Relaxed structures from a DFT study of gaseous Ca(OH); name: hydroxocalcium

They can include metastable forms and fragments. An ion may have rearranged or come apart. Learned potentials proposed many of the starting structures.

The neutral form of Ca(OH) (1 Ca, 1 H and 1 O atoms, doublet), relaxed in ωB97X-D3(BJ):
3
pbc="F F F"
Ca 0.192 0.882 -1.369
O -0.04 -0.186 0.286
H -0.152 -0.695 1.083

The cation of Ca(OH) (1 Ca, 1 H and 1 O atoms, charge +1, singlet), relaxed in ωB97X-D3(BJ):
3
pbc="F F F"
Ca -0.044 0.882 1.317
O 0.009 -0.175 -0.261
H 0.035 -0.707 -1.055

The anion of Ca(OH) (1 Ca, 1 H and 1 O atoms, charge -1, singlet), relaxed in ωB97X-D3(BJ):
3
pbc="F F F"
Ca 0.209 0.891 -1.41
O -0.047 -0.194 0.305
H -0.162 -0.697 1.105
